Relaxed surfaces of CaPdAl (Pbcm)

Miller indices refer to the conventional cell with roughly a = 5.7 Å, b = 7.9 Å, c = 5.6 Å. A slab's termination, or an adsorbate's site, needn't be the most stable one. Unless it was free, the lattice is the bulk crystal's, which may come from another functional.

A (100) slab with CO added as an adsorbate (Al16CCa16OPd16), relaxed in RPBE with the first 24 atoms held:
50
Lattice="5.6851 7.9254 0 -5.6851 7.9254 0 0 0 25.0949" pbc="T T F"
Ca -1.421 4.603 6.307
Ca -4.264 7.285 6.307
Ca 1.421 7.285 6.307
Ca -1.421 12.528 6.307
Pd 1.421 4.176 7.544
Pd -1.421 7.712 7.544
Pd 4.264 7.712 7.544
Pd 1.421 12.101 7.544
Al 0 1.981 7.812
Al -2.843 9.907 7.812
Al 0 9.907 7.812
Al 2.843 9.907 7.812
Al -2.843 5.944 8.931
Al 0 5.944 8.931
Al 2.843 5.944 8.931
Al 0 13.869 8.931
Pd -1.421 3.778 9.15
Pd -4.264 8.11 9.15
Pd 1.421 8.11 9.15
Pd -1.421 11.703 9.15
Ca 1.421 3.205 10.481
Ca -1.421 8.683 10.481
Ca 4.264 8.683 10.481
Ca 1.421 11.13 10.481
Ca -1.442 4.713 12.096
Ca 1.423 7.148 12.066
Ca -4.255 7.185 12.12
Ca -1.407 12.65 12.1
Pd 1.423 4.106 13.433
Pd 4.255 7.735 13.425
Pd -1.364 7.753 13.469
Pd 1.42 12.09 13.466
Al 0.003 9.934 13.644
Al -0.015 1.958 13.695
Al -2.82 9.884 13.699
Al 2.816 9.894 13.662
Al -0.015 5.892 14.714
Al 2.834 5.926 14.718
Al -2.83 5.984 14.766
Al -0.009 13.909 14.774
Pd -1.428 3.751 15.004
Pd -1.427 11.706 15.028
Pd 1.377 8.082 15.091
Pd -4.261 8.159 15.099
Ca 1.421 3.302 16.273
Ca 4.136 8.595 16.34
Ca 1.428 11.353 16.322
Ca -1.298 8.584 16.367
C 1.267 8.82 16.984
O 2.209 9.239 17.713

A (100) slab with CO added as an adsorbate (Al16CCa16OPd16), relaxed in RPBE with the first 24 atoms held:
50
Lattice="5.6851 7.9254 0 -5.6851 7.9254 0 0 0 25.0949" pbc="T T F"
Ca -1.421 4.603 6.307
Ca -4.264 7.285 6.307
Ca 1.421 7.285 6.307
Ca -1.421 12.528 6.307
Pd 1.421 4.176 7.544
Pd -1.421 7.712 7.544
Pd 4.264 7.712 7.544
Pd 1.421 12.101 7.544
Al 0 1.981 7.812
Al -2.843 9.907 7.812
Al 0 9.907 7.812
Al 2.843 9.907 7.812
Al -2.843 5.944 8.931
Al 0 5.944 8.931
Al 2.843 5.944 8.931
Al 0 13.869 8.931
Pd -1.421 3.778 9.15
Pd -4.264 8.11 9.15
Pd 1.421 8.11 9.15
Pd -1.421 11.703 9.15
Ca 1.421 3.205 10.481
Ca -1.421 8.683 10.481
Ca 4.264 8.683 10.481
Ca 1.421 11.13 10.481
Ca -1.421 4.701 12.11
Ca -4.252 7.177 12.091
Ca 1.41 7.177 12.091
Ca -1.421 12.597 12.136
Pd -1.421 7.744 13.443
Pd 4.264 7.762 13.404
Pd 1.459 4.128 13.464
Pd 1.384 12.053 13.464
Al 0.006 1.98 13.699
Al -2.827 9.906 13.737
Al -0.015 9.906 13.737
Al 2.836 9.905 13.699
Al -2.845 5.93 14.731
Al 0.003 5.93 14.731
Al 2.85 5.955 14.699
Al -0.007 13.88 14.699
Pd -4.276 8.107 15.035
Pd 1.433 8.107 15.035
Pd -1.421 3.744 15.073
Pd -1.421 11.667 15.328
Ca 1.333 3.332 16.314
Ca -1.421 8.417 16.327
Ca 4.264 8.52 16.282
Ca 1.509 11.258 16.314
C -1.421 11.011 17.135
O -1.421 10.245 18.088
